Computed properties of Zn2InPO2 (I4/mmm)

This crystal was modelled from Mg2ScPO2 (I4/mmm; itself a randomly generated crystal) by replacing Sc by In, then replacing Mg by Zn.

Method
PBEsol: plane-wave DFT (VASP), gave the structure
MACE-MPA-0: machine-learned potential, relaxed for itself

Computing times, on virtual CPUs of a shared server
Method | k-points | One run
PBEsol (VASP) | 10×10×10 | 2.5 min on 1 CPU
MACE-MPA-0 | n/a | under 1 s on 1 CPU
One run is the wall time to compute the 6-atom cell from scratch, at fixed geometry with those k-points, plus any analysis of its bands, orbitals and charges, which differs between methods.

A machine-learned potential finds that this structure, once disturbed, distorts and gains at least 119 meV per atom. The density of states is a broadened average over interpolated bands, and can be 20% or more from the value at the Fermi level itself. The formation energy's elemental references include orthorhombic P.

Structure
data_Zn2InPO2
_symmetry_space_group_name_H-M 'I4/mmm'
_symmetry_Int_Tables_number 139
_cell_length_a 3.834
_cell_length_b 3.834
_cell_length_c 11.963
_cell_angle_alpha 90
_cell_angle_beta 90
_cell_angle_gamma 90
loop_
_atom_site_label
_atom_site_fract_x
_atom_site_fract_y
_atom_site_fract_z
O1 0 0 0.3045
Zn1 0 0.5 0.25
P1 0 0 0
In1 0 0 0.5

Stability
At 0 K, MACE-MPA-0 finds it unstable, with imaginary vibration at the zone centre (down to 48i cm⁻¹).

Properties
Method | Formation energy (eV/atom) | Volume per atom (Å³) | Density of states at E_F (states/eV per atom)
PBEsol | −0.747 | 14.66 | 0.13
MACE-MPA-0 | −0.793 | 14.99 | n/a

It has no band gap in PBEsol.